Relaxed structures: Cd0.1875Mg0.8125S0.6875Te0.3125/Hg0.4375Mg0.5625Se on Hg0.625Cd0.375S(001)

Each layer is strained to the substrate's lattice, and an alloy is one quasirandom cell.

Bulk Cd0.1875Mg0.8125S0.6875Te0.3125, strained in its (001) plane (3 Cd, 13 Mg, 11 S and 5 Te atoms), relaxed in r2SCAN+rVV10:
32
Lattice="8.3325 0 0 0 8.3325 0 0 0 11.8886" pbc="T T T"
Cd 0.137 8.184 0.78
Mg 8.331 4.348 0.936
Mg 3.939 8.329 0.96
Mg 4.178 4.218 1.104
S 2.053 4.187 2.378
S 6.287 4.195 2.409
Te 6.235 8.309 2.435
S 2.063 8.307 2.464
Mg 2.082 2.084 3.737
Mg 2.085 6.236 3.768
Mg 6.259 2.261 3.936
Mg 6.235 6.074 3.983
S 0.068 2.131 5.148
S 0.059 6.192 5.141
S 4.106 2.07 5.202
S 4.097 6.238 5.189
Mg 0.189 4.165 6.484
Mg 3.986 4.173 6.499
Cd 0.021 8.327 6.561
Mg 4.157 8.289 6.592
Te 6.266 4.212 8.006
S 2.074 4.264 7.985
S 2.123 8.252 8.015
S 6.22 8.262 8.007
Mg 6.248 1.893 9.431
Cd 2.13 2.11 9.357
Mg 1.922 6.243 9.469
Mg 6.407 6.421 9.654
Te 0.012 2.146 11.144
S 0.051 6.167 11.102
Te 4.105 6.237 11.139
Te 4.199 2.128 11.205

Bulk Hg0.4375Mg0.5625Se, strained in its (001) plane (7 Hg, 9 Mg and 16 Se atoms), relaxed in r2SCAN+rVV10:
32
Lattice="8.3325 0 0 0 8.3325 0 0 0 12.4532" pbc="T T T"
Mg 4.167 4.204 0.784
Mg 4.168 8.331 0.798
Hg 8.305 8.302 0.842
Hg 8.284 4.183 0.853
Se 2.146 4.249 2.342
Se 6.138 4.176 2.415
Se 2.147 8.27 2.364
Se 6.157 8.319 2.416
Hg 2.149 2.104 3.921
Mg 6.25 2.082 3.868
Mg 2.084 6.25 3.926
Mg 6.195 6.248 3.918
Se 8.28 2.14 5.42
Se 8.306 6.152 5.36
Se 4.287 2.08 5.513
Se 4.144 6.244 5.456
Mg 0 4.167 6.983
Mg 4.216 4.173 6.975
Mg 4.166 8.317 6.961
Hg 8.295 8.294 6.951
Se 2.112 4.159 8.426
Se 6.267 4.254 8.498
Se 2.127 8.324 8.489
Se 6.163 8.271 8.549
Hg 2.108 2.094 10.104
Hg 6.212 2.11 10.075
Hg 2.151 6.218 10.122
Mg 6.246 6.249 10.095
Se 8.295 6.241 11.614
Se 8.32 2.082 11.687
Se 4.273 6.265 11.73
Se 4.163 2.1 11.794

A superlattice of the two layers (4 Cd, 10 Hg, 34 Mg, 18 S, 24 Se and 6 Te atoms), relaxed in r2SCAN:
96
Lattice="8.3325 0 0 0 8.3325 0 0 0 36.5005" pbc="T T T"
Cd 0.092 8.309 0.76
Mg 3.988 8.313 0.753
Mg 4.173 4.176 0.955
Mg 8.329 4.164 0.97
S 2.095 4.152 2.32
S 2.127 8.33 2.321
S 6.24 4.155 2.36
Te 6.183 8.328 2.384
Mg 2.117 2.06 3.688
Mg 2.106 6.255 3.661
Mg 6.22 2.252 3.924
Mg 6.233 6.064 3.899
S 0.071 2.122 5.086
S 0.071 6.189 5.056
S 4.098 6.243 5.138
S 4.093 2.068 5.212
Mg 0.188 4.166 6.43
Mg 3.978 4.191 6.483
Cd 0.013 8.313 6.523
Mg 4.146 8.28 6.582
Te 6.273 4.209 7.987
S 2.058 4.261 7.964
S 2.11 8.238 8.005
S 6.218 8.256 8.005
Mg 6.241 1.891 9.435
Cd 2.116 2.105 9.355
Mg 1.924 6.224 9.47
Mg 6.411 6.41 9.663
S 0.058 6.185 11.122
Te 4.186 2.115 11.217
Te 0.004 2.157 11.166
Te 4.104 6.231 11.156
Cd 0.165 8.2 12.715
Mg 0.006 4.369 12.852
Mg 3.925 8.318 12.881
Mg 4.171 4.209 13.015
S 2.054 4.214 14.314
S 6.286 4.21 14.316
Te 6.232 8.314 14.345
S 2.08 8.317 14.442
Mg 2.069 2.131 15.706
Mg 6.259 2.272 15.838
Mg 2.1 6.229 15.767
Mg 6.234 6.084 15.898
S 0.028 2.132 17.088
S 4.133 2.137 17.136
S 0.027 6.217 17.095
S 4.137 6.216 17.195
Mg 4.174 0.025 18.474
Hg 8.324 0.008 18.58
Mg 4.127 4.159 18.558
Hg 0.009 4.171 18.671
Se 6.151 0.004 20.135
Se 2.177 8.289 20.107
Se 2.17 4.242 20.184
Se 6.136 4.163 20.164
Mg 6.244 2.077 21.648
Hg 2.144 2.076 21.742
Mg 2.096 6.288 21.715
Mg 6.207 6.255 21.657
Se 8.304 6.164 23.141
Se 8.263 2.141 23.228
Se 4.168 6.258 23.233
Se 4.297 2.086 23.323
Mg 4.196 4.197 24.782
Mg 8.319 4.182 24.794
Mg 4.178 8.314 24.767
Hg 8.29 8.292 24.778
Se 2.097 4.169 26.252
Se 6.251 4.253 26.321
Se 2.136 8.324 26.309
Se 6.158 8.255 26.383
Hg 2.099 2.095 27.947
Hg 6.212 2.102 27.915
Mg 6.229 6.235 27.949
Hg 2.135 6.228 27.976
Se 8.277 6.255 29.479
Se 8.314 2.074 29.55
Se 4.265 6.256 29.596
Se 4.165 2.077 29.652
Mg 4.192 4.183 31.098
Mg 4.179 8.315 31.14
Hg 8.264 4.187 31.175
Hg 8.309 8.304 31.204
Se 2.151 4.258 32.633
Se 2.156 8.265 32.731
Se 6.137 4.171 32.776
Se 6.157 8.317 32.802
Hg 2.14 2.148 34.252
Mg 6.245 2.088 34.273
Mg 2.083 6.208 34.277
Mg 6.216 6.234 34.315
Se 8.3 2.183 35.807
Se 0.006 6.124 35.772
Se 4.127 6.193 35.832
Se 4.245 2.124 35.891
